Relaxed structures: In0.3125Ga0.6875As0.5625Sb0.4375/In0.0625Al0.9375As on In0.25Al0.75As(001)

Each layer is strained to the substrate's lattice, and an alloy is one quasirandom cell.

Bulk In0.0625Al0.9375As, strained in its (001) plane (In0.0625Al0.9375As), relaxed in r2SCAN+rVV10:
{"group": "P-4m2", "cell": {"a": 8.161, "c": 11.22}, "sites": [["Al", "1b", 0.5, 0.5, 0], ["Al", "1c", 0.5, 0.5, 0.5], ["Al", "1d", 0, 0, 0.5], ["Al", "2g", 0, 0.5, 0.4997], ["Al", "2g", 0, 0.5, 0.9999], ["Al", "8l", 0.2517, 0.252, 0.2521], ["As", "4j", 0, 0.25, 0.375], ["As", "4j", 0, 0.2619, 0.8673], ["As", "4k", 0.25, 0.5, 0.1251], ["As", "4k", 0.2513, 0.5, 0.6229], ["In", "1a", 0, 0, 0]]}

A superlattice of the two layers (22 Al, 36 As, 18 Ga, 8 In and 12 Sb atoms), relaxed in r2SCAN:
96
Lattice="8.1614 0 0 0 8.1614 0 0 0 35.4072" pbc="T T T"
Ga 0.11 0.019 0.74
Ga 0.126 4.067 0.717
Ga 3.981 4.089 0.722
Ga 3.994 8.159 0.67
As 2.091 0.028 2.213
As 2.062 4.067 2.243
Sb 6.128 4.103 2.159
Sb 6.097 8.143 2.182
Ga 2.076 6.142 3.601
Ga 2.113 2.036 3.701
Ga 6.106 6.107 3.744
In 6.002 2.062 3.962
Sb 0.036 6.169 5.213
Sb 4.061 6.066 5.307
Sb 0.143 2.006 5.396
As 3.891 2.109 5.431
Ga 3.989 4.026 6.936
In 4.077 0.062 7.039
In 0.101 4.155 7.058
In 8.137 8.099 7.182
Sb 6.006 4.048 8.631
As 2.184 4.163 8.565
As 2.077 8.072 8.665
As 6.065 0.032 8.772
Ga 2.159 6.097 10.04
In 2.058 2.06 10.107
Ga 5.994 6.18 10.164
Ga 6.109 1.984 10.268
Sb 0.055 6.099 11.585
As 4.016 6.136 11.605
As 4.118 2.019 11.694
As 8.135 2.035 11.681
Ga 4.014 4.098 13.004
Ga 0.121 0.067 13.126
Ga 0.099 3.989 13.141
Ga 3.993 8.137 13.056
Sb 6.084 4.117 14.549
As 2.087 0.033 14.605
As 2.112 4.041 14.559
Sb 6.111 8.108 14.558
Ga 2.077 6.103 15.943
Ga 2.152 2.054 16.071
Ga 6.106 6.107 16.161
In 5.951 2.039 16.307
Sb 0.064 6.021 17.6
Sb 0.124 2.123 17.694
Sb 4.028 6.122 17.69
As 3.891 2.033 17.849
Al 4.021 0.062 19.288
Al 4.027 4.015 19.279
In 0.038 8.128 19.343
Al 0.041 4.095 19.366
As 6.096 4.072 20.676
As 6.003 0.012 20.753
As 2.058 4.09 20.772
As 2.147 8.157 20.854
Al 6.103 2.055 22.124
Al 6.082 6.11 22.106
Al 2.05 2.056 22.173
Al 2.067 6.109 22.184
As 8.146 2.041 23.521
As 4.09 2.052 23.548
As 8.138 6.122 23.503
As 4.095 6.111 23.561
Al 4.086 0.004 24.931
Al 4.086 4.079 24.928
Al 8.152 4.086 24.912
Al 8.152 8.159 24.915
As 2.036 0 26.316
As 6.122 0.002 26.323
As 2.047 4.083 26.294
As 6.112 4.081 26.301
Al 2.055 2.055 27.699
Al 6.106 2.055 27.694
Al 2.057 6.109 27.699
Al 6.106 6.109 27.693
As 8.155 2.137 29.032
As 8.156 6.028 29.032
As 4.089 2.042 29.12
As 4.089 6.123 29.118
Al 4.097 0 30.524
In 8.146 0.003 30.523
Al 4.095 4.085 30.521
Al 8.151 4.082 30.511
As 2.037 4.082 31.884
As 6.129 4.086 31.946
As 2.139 0.003 31.976
As 6.026 8.16 32.044
Al 2.058 2.061 33.297
Al 2.045 6.105 33.295
Al 6.113 2.065 33.379
Al 6.12 6.102 33.394
As 0.048 2.039 34.711
As 4.044 2.069 34.725
As 0.055 6.127 34.735
As 4.031 6.098 34.715
